Relaxed point defects in Cu2CdSnTe2S2 (C2)

Each is one defect in a periodic cell, named by the atoms that it adds and removes. Nearby atoms may have rearranged, and its site needn't be the most stable one. Unless it was free, the lattice is the bulk crystal's, which may come from another functional.

Cd in place of one S atom (Cd7Cu12S11Sn6Te12, charge +2), relaxed in r2SCAN:
48
Lattice="-3.8516 8.8463 -5.3339 3.8516 8.8463 5.3339 5.2548 0 -10.6106" pbc="T T T"
S 2.125 7.298 -13.82
Cu 2.699 8.825 -12.224
Te 0.915 10.435 -11.307
Cd 5.069 5.781 -10.746
Cd 5.27 11.578 -10.581
Cd 5.198 17.517 -10.505
Te 2.962 7.42 -10.01
Te 3.061 13.235 -9.989
Cu 1.174 5.828 -8.957
Cu 1.143 11.715 -9.038
Cd 6.629 4.653 -8.482
S -0.476 7.359 -8.543
S 5.984 10.282 -8.494
Sn 3.995 3.278 -8.082
Sn 3.924 9.016 -7.958
Sn 3.923 14.875 -7.905
S 1.847 4.354 -7.386
S 1.848 10.278 -7.401
Cu 0.187 8.789 -6.894
Cu 6.588 11.699 -6.81
Cu 6.938 6.268 -6.35
Te -1.707 10.292 -5.91
Te 4.729 7.393 -5.848
Te 4.76 13.264 -5.822
Cd 2.572 5.623 -5.294
Cd 2.634 11.497 -5.284
Cd 2.664 17.537 -5.305
Te 0.429 7.356 -4.712
Te 0.494 13.347 -4.736
Te 6.86 10.308 -4.631
Cu -0.835 11.438 -3.83
Cu -1.424 5.842 -3.687
Cu 5.028 8.753 -3.627
S 3.344 4.368 -3.186
S 3.355 10.241 -3.16
Sn 1.278 3.107 -2.627
Sn 1.315 8.921 -2.628
Sn 1.366 14.928 -2.589
S -0.833 4.318 -2.087
S 5.718 7.326 -2.016
S -0.739 10.19 -2.011
Cu 3.995 5.894 -1.617
Cu 3.997 11.75 -1.591
Te 2.133 7.331 -0.512
Te 2.171 13.275 -0.548
Te 4.318 10.353 0.597
Cu 2.44 8.883 1.556
S 3.183 7.46 3.198

Cd in place of one S atom (Cd7Cu12S11Sn6Te12, charge -2), loosely relaxed in r2SCAN:
48
Lattice="-3.8516 8.8463 -5.3339 3.8516 8.8463 5.3339 5.2548 0 -10.6106" pbc="T T T"
Cd 1.451 8.73 -15.655
S 2.204 7.308 -13.739
Cu 2.76 8.824 -12.15
Te 0.737 10.174 -11.284
Te 2.85 13.111 -10.737
Cd 5.171 11.591 -10.621
Cd 5.251 5.422 -10.402
Te 3.128 7.335 -10.028
Cu 1.113 11.684 -9.232
Cu 1.228 5.895 -9.009
S -0.474 7.354 -8.519
S 5.944 10.356 -8.513
Cd 6.64 4.506 -8.263
Sn 3.81 14.785 -8.193
Sn 3.906 9.03 -8.003
Sn 3.893 3.351 -7.94
S 1.889 10.384 -7.474
S 1.644 4.373 -7.353
Cu 0.255 8.849 -6.946
Cu 6.618 11.759 -6.817
Cu 6.984 6.552 -6.428
Te -1.656 10.339 -5.956
Te 4.696 7.45 -5.858
Te 4.834 13.387 -5.863
Cd 2.599 5.593 -5.362
Cd 2.784 11.614 -5.368
Cd 2.507 17.361 -5.316
Te 0.498 7.391 -4.776
Te 0.623 13.389 -4.774
Te 6.928 10.348 -4.638
Cu -0.749 11.503 -3.894
Cu -1.384 5.874 -3.689
Cu 5.067 8.839 -3.653
S 3.379 4.376 -3.225
S 3.339 10.295 -3.243
Sn 1.272 3.15 -2.671
Sn 1.351 8.947 -2.667
Sn 1.342 14.964 -2.566
S -0.791 4.388 -2.065
S -0.715 10.195 -2.101
S 5.581 7.336 -2.048
Cu 3.897 5.897 -1.624
Cu 3.887 11.703 -1.563
Te 2.02 7.361 -0.539
Te 2.084 13.286 -0.493
Te 4.271 10.361 0.579
Cu 2.367 8.904 1.521
S 3.314 7.689 3.24

Cd in place of one S atom (Cd7Cu12S11Sn6Te12, charge -4), relaxed in r2SCAN:
48
Lattice="-3.8516 8.8463 -5.3339 3.8516 8.8463 5.3339 5.2548 0 -10.6106" pbc="T T T"
S 2.25 7.306 -13.72
Cu 2.827 8.774 -12.087
Te 0.794 10.208 -11.4
Cd 5.245 11.447 -10.566
Te 2.965 13.012 -10.64
Cd 5.156 5.59 -10.301
Cd 5.132 17.472 -10.282
Te 3.16 7.524 -9.811
Cu 1.02 11.734 -9.33
Cu 1.252 5.95 -9.022
S 6.332 10.334 -8.626
S -0.499 7.333 -8.488
Cd 6.629 4.531 -8.243
Sn 3.801 14.839 -8.183
Sn 3.863 3.325 -8.071
Sn 3.962 9.467 -7.73
S 1.379 10.476 -7.491
S 1.638 4.37 -7.407
Cu -0.049 8.862 -6.898
Cu 6.666 11.789 -6.92
Cu 7.032 6.463 -6.379
Te 4.837 13.364 -5.893
Te 4.744 7.324 -5.846
Te -1.896 10.352 -5.815
Cd 2.758 11.504 -5.592
Cd 2.602 5.608 -5.437
Cd 2.657 17.347 -5.315
Te 0.483 7.382 -4.799
Te 0.63 13.306 -4.809
Te 6.806 10.312 -4.717
Cu -0.812 11.503 -3.847
Cu -1.328 5.876 -3.671
Cu 4.984 8.781 -3.662
S 3.307 4.435 -3.267
S 3.327 10.324 -3.308
Sn 1.396 8.921 -2.693
Sn 1.271 3.166 -2.623
Sn 1.349 14.869 -2.61
S -0.671 10.145 -2.097
S -0.745 4.461 -1.995
S 5.554 7.364 -1.988
Cu 3.89 5.88 -1.624
Cu 3.867 11.712 -1.599
Te 2.056 7.33 -0.545
Te 2.087 13.271 -0.486
Te 4.479 10.396 0.552
Cu 2.664 8.825 1.458
S 3.346 7.593 3.238

Cd in place of one S atom (Cd7Cu12S11Sn6Te12, charge +1, atomic moments summing to 0.7 μB), relaxed in r2SCAN:
48
Lattice="-3.8516 8.8463 -5.3339 3.8516 8.8463 5.3339 5.2548 0 -10.6106" pbc="T T T"
S 2.138 7.305 -13.816
Cu 2.707 8.824 -12.208
Te 0.905 10.439 -11.321
Cd 5.111 5.724 -10.685
Cd 5.233 11.569 -10.573
Cd 5.215 17.554 -10.478
Te 2.99 7.391 -10.013
Te 3.051 13.256 -9.988
Cu 1.151 11.706 -9.053
Cu 1.164 5.831 -8.972
Cd 6.652 4.667 -8.456
S -0.476 7.365 -8.543
S 5.977 10.265 -8.498
Sn 3.931 3.352 -8.097
Sn 3.92 8.992 -7.958
Sn 3.929 14.889 -7.903
S 1.731 4.344 -7.367
S 1.859 10.274 -7.406
Cu 0.183 8.795 -6.895
Cu 6.605 11.685 -6.824
Cu 6.935 6.282 -6.364
Te -1.689 10.32 -5.904
Te 4.705 7.361 -5.849
Te 4.802 13.269 -5.84
Cd 2.55 5.595 -5.312
Cd 2.682 11.5 -5.305
Cd 2.671 17.548 -5.311
Te 0.579 13.345 -4.761
Te 0.428 7.357 -4.715
Te 6.853 10.301 -4.637
Cu -0.81 11.483 -3.827
Cu -1.422 5.837 -3.689
Cu 5.03 8.751 -3.64
S 3.356 4.367 -3.192
S 3.345 10.23 -3.178
Sn 1.284 3.112 -2.633
Sn 1.309 8.929 -2.635
Sn 1.363 14.931 -2.602
S -0.822 4.323 -2.081
S 5.723 7.33 -2.02
S -0.747 10.199 -2.027
Cu 3.999 5.892 -1.622
Cu 3.936 11.705 -1.561
Te 2.136 7.336 -0.528
Te 2.127 13.266 -0.537
Te 4.304 10.336 0.618
Cu 2.43 8.853 1.575
S 3.217 7.49 3.243

Cd in place of one Te atom (Cd7Cu12S12Sn6Te11, charge +2), loosely relaxed in r2SCAN:
48
Lattice="-3.8516 8.8463 -5.3339 3.8516 8.8463 5.3339 5.2548 0 -10.6106" pbc="T T T"
S 2.063 7.338 -13.935
Cu 2.997 8.637 -12.371
Cd 1.269 10.286 -10.9
Cd 5.221 5.727 -10.618
Te 3.051 13.28 -10.141
Te 2.999 7.527 -10.048
Cu 1.236 5.869 -9.007
Cu 1.311 11.998 -8.721
S 6.084 10.333 -8.553
S 5.992 4.406 -8.542
S -0.439 7.366 -8.546
Sn 4.022 9.086 -7.96
Sn 3.889 14.86 -7.972
Sn 4.025 3.014 -7.813
S 1.961 4.401 -7.415
S 1.898 10.302 -7.407
Cu 6.66 5.935 -7.012
Cu 6.661 11.852 -6.964
Cu 0.182 8.838 -6.911
Te 4.832 7.443 -5.906
Te -1.662 10.374 -5.934
Te 4.817 13.315 -5.878
Cd 2.626 5.778 -5.372
Cd 9.056 8.746 -5.333
Cd 2.65 11.615 -5.27
Cd 2.635 17.455 -5.286
Te 0.452 7.442 -4.733
Te 6.962 10.471 -4.687
Te 0.469 13.312 -4.738
Cu -1.412 11.804 -3.755
Cu -1.421 5.949 -3.747
Cu 5.145 8.902 -3.721
S 3.354 4.474 -3.248
S 3.402 10.316 -3.199
Sn 1.332 9.036 -2.667
Sn 1.313 14.928 -2.661
Sn 1.316 3.159 -2.643
S -0.739 4.462 -2.134
S 5.751 7.396 -2.088
S -0.786 10.32 -2.108
Cu 4.053 5.914 -1.581
Cu 4.088 11.817 -1.607
Te 2.162 7.406 -0.591
Te 2.209 13.325 -0.588
Cd 0.047 11.634 -0.027
Te 4.404 10.382 0.563
Cu 2.509 8.843 1.547
S 3.124 7.383 3.207

Cd in place of one Te atom (Cd7Cu12S12Sn6Te11, charge -2), loosely relaxed in r2SCAN:
48
Lattice="-3.8516 8.8463 -5.3339 3.8516 8.8463 5.3339 5.2548 0 -10.6106" pbc="T T T"
S 2.252 7.512 -13.823
Cu 3.216 8.716 -12.246
Cd 1.268 10.329 -10.898
Cd 5.18 5.792 -10.693
Cd -0.911 8.785 -10.697
Cd 5.287 11.593 -10.56
Cd 5.211 17.548 -10.566
Te 2.77 12.74 -10.388
Te 3.029 7.5 -10.019
Cu 1.159 5.882 -9.1
S 5.981 4.486 -8.719
Cu 1.213 11.896 -8.558
S -0.509 7.357 -8.51
S 6.115 10.286 -8.524
Sn 3.81 15.019 -8.363
Sn 4.008 9.071 -7.927
Sn 4.064 3.017 -7.83
S 1.889 4.405 -7.51
S 1.88 10.257 -7.225
Cu 6.597 5.808 -6.963
Cu 0.127 8.805 -6.863
Cu 6.617 11.842 -6.918
Te 4.77 13.46 -6.067
Te 4.85 7.396 -5.872
Te -1.697 10.385 -5.933
Cd 2.668 5.669 -5.46
Cd 2.766 11.73 -5.269
Te 0.54 7.394 -4.724
Te 6.935 10.439 -4.738
Te 0.498 13.325 -4.733
Cu -1.427 11.838 -3.762
Cu -1.386 5.998 -3.71
Cu 5.132 8.875 -3.681
S 3.339 4.474 -3.205
S 3.426 10.355 -3.205
Sn 1.281 3.158 -2.664
Sn 1.383 9.064 -2.696
Sn 1.316 14.927 -2.637
S -0.666 10.397 -2.153
S -0.777 4.447 -2.148
S 5.678 7.485 -1.969
Cu 4.057 5.936 -1.577
Cu 4.034 11.833 -1.562
Te 2.141 7.443 -0.598
Te 2.152 13.337 -0.525
Te 4.403 10.342 0.586
Cu 2.561 8.8 1.619
S 3.094 7.304 3.286

Cd in place of one Te atom (Cd7Cu12S12Sn6Te11, charge -4), relaxed in r2SCAN:
48
Lattice="-3.8516 8.8463 -5.3339 3.8516 8.8463 5.3339 5.2548 0 -10.6106" pbc="T T T"
S 2.34 7.254 -13.91
S 3.703 10.394 -12.568
Cu 2.888 8.405 -12.141
Cd 1.394 10.468 -11.064
Cd -0.758 8.866 -10.675
Cd 5.083 11.531 -10.736
Te 2.678 12.993 -10.234
Te 2.979 7.346 -9.895
Cu 1.083 5.759 -9.075
S 5.901 4.589 -8.789
S 6.065 10.299 -8.617
Cu 1.114 11.787 -8.621
S -0.522 7.312 -8.513
Sn 3.752 15.077 -8.325
Sn 3.988 9.082 -7.923
Sn 4.049 3.102 -7.842
S 1.865 4.39 -7.437
S 1.853 10.24 -7.217
Cu 6.574 5.852 -7.015
Cu 6.593 11.768 -6.94
Cu 0.159 8.7 -6.811
Te 4.749 13.434 -6.094
Te 4.859 7.397 -5.859
Te -1.633 10.366 -5.931
Cd 2.611 5.737 -5.406
Cd 2.802 11.645 -5.19
Te 7.1 10.405 -4.769
Te 0.448 13.199 -4.681
Te 0.603 7.469 -4.587
Cu -1.248 5.815 -3.837
Cu 5.377 8.723 -3.668
Cu -1.618 11.807 -3.738
S 3.711 10.256 -3.288
S 3.308 4.464 -3.172
Sn 1.278 3.12 -2.659
Sn 1.296 14.877 -2.659
Sn 1.311 9.595 -2.634
S -0.784 4.381 -2.146
S 5.661 7.457 -1.799
Cu 4.054 11.704 -1.567
Cu 3.984 5.91 -1.486
Te 2.102 7.555 -0.685
Te 2.095 13.175 -0.598
Cd -0.047 5.904 -0.219
Cd 0.093 17.466 0.082
Te 4.441 10.286 0.605
Cu 2.513 8.775 1.579
S 3.105 7.306 3.285

Cd in place of one Te atom (Cd7Cu12S12Sn6Te11, charge +1, atomic moments summing to 0.7 μB), loosely relaxed in r2SCAN:
48
Lattice="-3.8516 8.8463 -5.3339 3.8516 8.8463 5.3339 5.2548 0 -10.6106" pbc="T T T"
S 2.068 7.351 -13.925
Cu 2.994 8.645 -12.342
Cd 1.206 10.251 -10.863
Cd 5.23 5.721 -10.632
Te 3.046 13.28 -10.135
Te 3.042 7.483 -10.048
Cu 1.224 5.881 -9.023
Cu 1.313 11.977 -8.735
S 6.01 4.444 -8.574
S 6.074 10.33 -8.557
S -0.456 7.357 -8.524
Sn 4.014 9.078 -7.964
Sn 3.889 14.877 -7.966
Sn 4.049 3.039 -7.785
S 1.921 4.4 -7.441
S 1.907 10.308 -7.378
Cu 6.658 5.938 -6.999
Cu 0.184 8.846 -6.912
Cu 6.687 11.823 -6.947
Te 4.82 7.445 -5.909
Te -1.662 10.382 -5.937
Te 4.834 13.319 -5.898
Cd 2.617 5.755 -5.405
Cd 9.053 8.753 -5.327
Cd 2.674 11.627 -5.262
Cd 2.706 17.501 -5.283
Te 0.453 7.44 -4.732
Te 6.964 10.471 -4.685
Te 0.478 13.312 -4.746
Cu -1.42 11.809 -3.756
Cu -1.426 5.95 -3.748
Cu 5.142 8.895 -3.723
S 3.36 4.467 -3.261
S 3.402 10.311 -3.194
Sn 1.319 3.155 -2.66
Sn 1.324 9.045 -2.66
Sn 1.319 14.932 -2.652
S -0.737 4.453 -2.148
S 5.756 7.41 -2.077
S -0.803 10.326 -2.114
Cu 4.069 5.908 -1.603
Cu 4.06 11.812 -1.594
Te 2.174 7.4 -0.604
Te 2.183 13.325 -0.586
Cd 0.03 11.627 -0.027
Te 4.395 10.373 0.565
Cu 2.5 8.836 1.546
S 3.128 7.386 3.212

Cd in place of one Te atom (Cd7Cu12S12Sn6Te11, charge -3, atomic moments summing to 0.7 μB), loosely relaxed in r2SCAN:
48
Lattice="-3.8516 8.8463 -5.3339 3.8516 8.8463 5.3339 5.2548 0 -10.6106" pbc="T T T"
S 2.19 7.216 -13.975
S 3.637 10.442 -12.499
Cu 2.805 8.425 -12.241
Cd 1.345 10.441 -11.01
Cd 5.151 11.497 -10.708
Cd -0.814 8.863 -10.643
Te 2.84 13.103 -10.177
Te 3.005 7.348 -9.968
Cu 1.125 5.823 -9.032
S 5.925 4.6 -8.747
Cu 1.173 11.851 -8.683
S 6.087 10.299 -8.589
S -0.516 7.324 -8.515
Sn 3.823 14.905 -8.079
Sn 3.981 9.072 -7.968
Sn 4.058 3.138 -7.807
S 1.867 4.413 -7.427
S 1.85 10.26 -7.284
Cu 6.604 5.884 -7.005
Cu 6.645 11.752 -6.917
Cu 0.176 8.719 -6.835
Te 4.79 13.315 -5.951
Te 4.827 7.405 -5.901
Te -1.636 10.357 -5.922
Cd 2.565 5.769 -5.387
Cd 2.725 11.588 -5.196
Te 7.071 10.415 -4.708
Te 0.43 13.212 -4.7
Te 0.529 7.478 -4.591
Cu -1.303 5.828 -3.834
Cu 5.315 8.739 -3.701
Cu -1.627 11.798 -3.718
S 3.674 10.253 -3.28
S 3.322 4.472 -3.208
Sn 1.298 3.115 -2.666
Sn 1.307 14.875 -2.667
Sn 1.275 9.556 -2.607
S -0.771 4.386 -2.154
S 5.727 7.421 -1.912
Cu 4.074 11.718 -1.592
Cu 4.039 5.907 -1.541
Te 2.155 7.503 -0.701
Te 2.125 13.183 -0.612
Cd 0 5.871 -0.201
Cd 0.035 17.512 -0.003
Te 4.423 10.292 0.596
Cu 2.509 8.773 1.55
S 3.115 7.326 3.244

Cd in place of one Cu atom (Cd7Cu11S12Sn6Te12, charge +1), relaxed in r2SCAN:
48
Lattice="-3.8516 8.8463 -5.3339 3.8516 8.8463 5.3339 5.2548 0 -10.6106" pbc="T T T"
S 2.154 7.343 -13.86
Cu 2.76 8.773 -12.198
Te 0.964 10.369 -11.216
Cd 5.191 17.468 -10.591
Cd 5.28 11.639 -10.522
Te 3.038 7.404 -10.006
Te 3.08 13.3 -10.019
Cu 1.218 5.838 -9.028
Cu 1.229 11.771 -9.023
S -0.458 7.327 -8.56
S 5.83 4.553 -8.474
S 6.026 10.276 -8.498
Sn 3.955 9.019 -7.962
Sn 3.947 14.924 -7.954
Sn 3.868 3.108 -7.929
S 1.844 4.397 -7.379
S 1.901 10.302 -7.405
Cu 0.268 8.775 -6.959
Cu 6.665 11.773 -6.904
Cu 6.648 5.918 -6.82
Te -1.715 10.238 -6.081
Te 4.782 7.431 -5.86
Te 4.831 13.306 -5.9
Cd 2.626 5.719 -5.313
Cd 2.719 11.552 -5.325
Cd 2.645 17.51 -5.301
Te 0.648 13.413 -4.812
Te 0.448 7.41 -4.738
Te 6.925 10.372 -4.708
Cd -1.381 11.795 -3.767
Cu -1.4 5.879 -3.722
Cu 5.086 8.839 -3.687
S 3.391 4.404 -3.229
S 3.387 10.297 -3.201
Sn 1.305 3.166 -2.715
Sn 1.372 8.971 -2.659
Sn 1.33 14.955 -2.598
S -0.755 4.399 -2.107
S 5.76 7.381 -2.074
S -0.691 10.17 -1.929
Cu 4.037 5.934 -1.681
Cu 4.022 11.755 -1.573
Te 2.196 7.384 -0.571
Te 2.188 13.299 -0.564
Cd -0.051 5.775 -0.068
Te 4.301 10.337 0.592
Cu 2.458 8.811 1.609
S 3.085 7.337 3.234

Cd in place of one Sn atom (Cd7Cu12S12Sn5Te12, charge -2), loosely relaxed in r2SCAN:
48
Lattice="-3.8516 8.8463 -5.3339 3.8516 8.8463 5.3339 5.2548 0 -10.6106" pbc="T T T"
S 2.162 7.373 -13.847
Cu 2.777 8.831 -12.174
Te 0.947 10.363 -11.199
Cd 5.184 11.602 -10.615
Cd 5.207 17.562 -10.588
Cd 5.288 5.624 -10.532
Te 3.114 7.362 -10.03
Te 3.046 13.321 -10.017
Cu 1.208 5.899 -9.022
Cu 1.21 11.742 -9.024
S -0.496 7.374 -8.553
S 6.102 4.424 -8.508
S 5.979 10.29 -8.543
Cd 3.943 3.199 -7.956
Sn 3.941 8.984 -7.96
Sn 3.942 14.945 -7.959
S 1.78 4.42 -7.407
S 1.905 10.292 -7.377
Cu 6.682 5.905 -6.893
Cu 0.181 8.831 -6.922
Cu 6.657 11.724 -6.89
Te 4.768 7.366 -5.891
Te -1.664 10.367 -5.916
Te 4.836 13.317 -5.9
Cd 2.594 5.63 -5.388
Cd 2.697 11.6 -5.304
Cd 2.682 17.559 -5.33
Te 0.465 7.407 -4.725
Te 6.941 10.362 -4.711
Te 0.514 13.296 -4.743
Cu -1.403 5.885 -3.712
Cu 5.107 8.828 -3.746
Cu -1.375 11.768 -3.712
S 3.38 4.405 -3.215
S 3.393 10.275 -3.211
Sn 1.314 3.136 -2.653
Sn 1.314 9.026 -2.654
Sn 1.316 14.934 -2.653
S -0.754 4.398 -2.091
S 5.722 7.373 -2.071
S -0.764 10.277 -2.098
Cu 4.032 5.889 -1.588
Cu 4.001 11.763 -1.595
Te 2.156 7.407 -0.585
Te 2.116 13.295 -0.564
Te 4.294 10.361 0.607
Cu 2.446 8.828 1.611
S 3.126 7.374 3.246

Sn in place of one S atom (Cd6Cu12S11Sn7Te12, charge -2), loosely relaxed in r2SCAN:
48
Lattice="-3.8516 8.8463 -5.3339 3.8516 8.8463 5.3339 5.2548 0 -10.6106" pbc="T T T"
Cd 1.47 8.775 -15.785
S 2.135 7.332 -13.794
Cu 2.745 8.848 -12.201
Te 0.805 10.297 -11.259
Cd 5.145 5.589 -10.572
Cd 5.151 11.592 -10.627
Te 3.033 13.402 -10.195
Te 3.034 7.413 -10.037
Cu 1.237 11.781 -9.167
Cu 1.246 5.851 -8.989
S -0.484 7.301 -8.563
S 5.982 10.303 -8.547
Sn 6.397 4.462 -8.432
Sn 3.95 3.291 -7.969
Sn 3.939 9 -7.984
Sn 3.901 14.846 -7.945
S 1.896 10.343 -7.478
S 1.735 4.35 -7.356
Cu 0.255 8.812 -7.014
Cu 6.661 11.717 -6.881
Cu 6.76 6.286 -6.748
Te -1.569 10.32 -5.991
Te 4.715 7.487 -5.8
Te 4.859 13.274 -5.839
Cd 2.602 5.655 -5.363
Cd 2.711 11.555 -5.35
Cd 2.576 17.455 -5.301
Te 0.468 7.421 -4.759
Te 0.573 13.272 -4.76
Te 6.935 10.358 -4.652
Cu -1.418 5.909 -3.752
Cu -1.122 11.507 -3.785
Cu 5.081 8.887 -3.613
S 3.38 4.391 -3.246
S 3.358 10.33 -3.198
Sn 1.284 14.937 -2.654
Sn 1.299 3.149 -2.645
Sn 1.392 8.93 -2.608
S -0.806 4.38 -2.169
S 5.677 7.334 -2.06
S -0.683 10.162 -2.072
Cu 4.009 5.841 -1.602
Cu 3.89 11.756 -1.527
Te 2.059 13.314 -0.555
Te 2.131 7.316 -0.541
Te 4.283 10.362 0.613
Cu 2.423 8.836 1.562
S 3.245 7.582 3.292

Sn in place of one S atom (Cd6Cu12S11Sn7Te12, charge -1, atomic moments summing to 0.6 μB), loosely relaxed in r2SCAN:
48
Lattice="-3.8516 8.8463 -5.3339 3.8516 8.8463 5.3339 5.2548 0 -10.6106" pbc="T T T"
Cd 1.434 8.761 -15.81
S 2.137 7.335 -13.816
Cu 2.72 8.854 -12.212
Te 0.807 10.314 -11.245
Cd 5.162 5.585 -10.627
Cd 5.188 11.587 -10.606
Te 3.05 7.411 -10.056
Te 3.058 13.345 -10.048
Cu 1.184 11.756 -9.116
Cu 1.238 5.871 -9.002
S -0.472 7.332 -8.537
S 5.967 10.284 -8.524
Sn 6.392 4.518 -8.448
Sn 3.942 3.269 -7.974
Sn 3.916 8.994 -7.994
Sn 3.918 14.893 -7.912
S 1.748 4.351 -7.384
S 1.88 10.321 -7.447
Cu 0.215 8.826 -6.952
Cu 6.652 11.723 -6.885
Cu 6.864 6.236 -6.608
Te 4.723 7.411 -5.87
Te -1.626 10.363 -5.942
Te 4.848 13.288 -5.848
Cd 2.573 5.636 -5.357
Cd 2.705 11.555 -5.352
Cd 2.578 17.463 -5.29
Te 0.595 13.335 -4.784
Te 0.451 7.408 -4.749
Te 6.914 10.357 -4.662
Cu -1.429 5.893 -3.769
Cu -0.983 11.579 -3.777
Cu 5.081 8.824 -3.678
S 3.358 4.4 -3.233
S 3.375 10.288 -3.237
Sn 1.284 3.145 -2.658
Sn 1.366 8.962 -2.647
Sn 1.318 14.939 -2.633
S -0.818 4.374 -2.182
S 5.69 7.34 -2.065
S -0.709 10.187 -2.058
Cu 3.979 5.889 -1.622
Cu 3.934 11.718 -1.568
Te 2.117 7.367 -0.583
Te 2.099 13.281 -0.571
Te 4.275 10.35 0.607
Cu 2.41 8.836 1.554
S 3.24 7.555 3.261

Sn in place of one Te atom (Cd6Cu12S12Sn7Te11, charge -2), loosely relaxed in r2SCAN:
48
Lattice="-3.8516 8.8463 -5.3339 3.8516 8.8463 5.3339 5.2548 0 -10.6106" pbc="T T T"
S 2.331 7.426 -13.815
Cu 2.899 8.911 -12.247
Sn 1.237 10.415 -11.188
Cd -1.033 8.888 -10.551
Cd 5.167 11.573 -10.617
Cd 5.266 17.502 -10.512
Te 2.691 12.823 -10.228
Te 3.051 7.445 -10.034
Cu 1.173 5.877 -9.129
Cu 0.962 11.572 -8.799
S 5.973 4.422 -8.686
S -0.511 7.336 -8.516
S 6.001 10.277 -8.519
Sn 3.89 15.006 -8.353
Sn 3.968 3.122 -7.874
Sn 3.967 8.984 -7.913
S 1.833 4.445 -7.475
S 1.877 10.193 -7.24
Cu 6.607 5.735 -6.925
Cu 6.561 11.795 -6.882
Cu 0.143 8.727 -6.811
Te 4.743 13.452 -6.057
Te -1.684 10.365 -5.929
Te 4.865 7.381 -5.82
Cd 2.678 5.649 -5.388
Cd 2.726 11.709 -5.299
Te 0.537 7.341 -4.695
Te 6.981 10.412 -4.711
Te 0.479 13.326 -4.742
Cu -1.39 5.85 -3.754
Cu -1.39 11.806 -3.75
Cu 5.171 8.836 -3.629
S 3.487 10.351 -3.24
S 3.321 4.442 -3.149
Sn 1.418 9.083 -2.7
Sn 1.262 3.143 -2.642
Sn 1.28 14.94 -2.646
S -0.66 10.296 -2.182
S -0.804 4.387 -2.112
S 5.789 7.476 -1.914
Cu 4.097 5.966 -1.57
Cu 4.021 11.812 -1.571
Te 2.139 7.451 -0.578
Te 2.082 13.285 -0.572
Cd -0.055 5.763 -0.085
Te 4.286 10.364 0.615
Cu 2.468 8.786 1.648
S 3.056 7.298 3.317

Sn in place of one Te atom (Cd6Cu12S12Sn7Te11, charge -1, atomic moments summing to 0.7 μB), loosely relaxed in r2SCAN:
48
Lattice="-3.8516 8.8463 -5.3339 3.8516 8.8463 5.3339 5.2548 0 -10.6106" pbc="T T T"
S 2.214 7.434 -13.845
Cu 2.921 8.801 -12.206
Sn 1.213 10.406 -11.077
Cd -1.03 8.803 -10.645
Cd 5.233 11.562 -10.625
Cd 5.234 17.522 -10.593
Te 2.846 12.973 -10.162
Te 3.052 7.418 -10.01
Cu 1.171 5.866 -9.081
S 5.963 4.446 -8.652
Cu 1.094 11.74 -8.74
S -0.512 7.335 -8.542
S 6.029 10.288 -8.528
Sn 3.879 14.952 -8.191
Sn 4.007 3.057 -7.862
Sn 3.973 9.017 -7.932
S 1.878 4.402 -7.475
S 1.87 10.226 -7.278
Cu 6.614 5.785 -6.918
Cu 0.125 8.772 -6.885
Cu 6.608 11.798 -6.909
Te 4.768 13.382 -6.004
Te 4.839 7.39 -5.858
Te -1.688 10.361 -5.925
Cd 2.64 5.683 -5.404
Cd 2.697 11.673 -5.279
Te 0.494 7.384 -4.719
Te 6.953 10.411 -4.712
Te 0.461 13.306 -4.733
Cu -1.414 5.916 -3.736
Cu 5.146 8.844 -3.668
Cu -1.433 11.805 -3.739
S 3.319 4.451 -3.193
S 3.444 10.327 -3.219
Sn 1.273 3.133 -2.651
Sn 1.366 9.067 -2.703
Sn 1.295 14.915 -2.651
S -0.734 10.306 -2.151
S -0.787 4.413 -2.132
S 5.729 7.425 -1.994
Cu 4.05 5.929 -1.57
Cu 4.038 11.798 -1.571
Te 2.148 7.44 -0.592
Te 2.129 13.293 -0.561
Cd -0.034 5.75 -0.081
Te 4.324 10.339 0.608
Cu 2.475 8.799 1.64
S 3.073 7.301 3.278

Sn in place of one Cu atom (Cd6Cu11S12Sn7Te12, charge +3), loosely relaxed in r2SCAN:
48
Lattice="-3.8516 8.8463 -5.3339 3.8516 8.8463 5.3339 5.2548 0 -10.6106" pbc="T T T"
S 2.15 7.32 -13.851
Cu 2.742 8.809 -12.225
Te 0.957 10.364 -11.191
Cd 5.268 11.685 -10.481
Cd 5.137 17.43 -10.539
Te 3.049 7.418 -10.042
Te 3.061 13.311 -10.018
Cu 1.21 5.891 -9.016
Cu 1.226 11.778 -9.013
S 5.921 4.502 -8.47
S -0.473 7.364 -8.54
S 6.009 10.283 -8.501
Sn 3.952 9.014 -7.977
Sn 3.828 3.049 -7.919
Sn 3.933 14.915 -7.94
S 1.864 4.427 -7.398
S 1.891 10.29 -7.414
Cu 0.306 8.737 -6.908
Cu 6.634 11.77 -6.896
Cu 6.688 5.905 -6.836
Te -1.73 10.225 -6.112
Te 4.804 7.402 -5.894
Te 4.815 13.317 -5.866
Cd 2.782 11.477 -5.361
Cd 2.643 5.72 -5.312
Cd 2.628 17.519 -5.304
Te 0.693 13.426 -4.811
Te 0.43 7.371 -4.708
Te 6.899 10.356 -4.721
Sn -1.339 11.791 -3.854
Cu -1.42 5.837 -3.712
Cu 5.09 8.788 -3.7
S 3.401 4.413 -3.213
S 3.421 10.284 -3.208
Sn 1.279 3.235 -2.761
Sn 1.416 8.956 -2.691
Sn 1.343 14.997 -2.518
S -0.785 4.393 -2.071
S 5.736 7.362 -2.051
S -0.736 10.216 -1.987
Cu 3.99 5.954 -1.666
Cu 4.065 11.767 -1.608
Te 2.209 13.265 -0.562
Te 2.178 7.423 -0.546
Cd -0.042 5.796 -0.084
Te 4.293 10.356 0.59
Cu 2.458 8.846 1.623
S 3.088 7.366 3.229
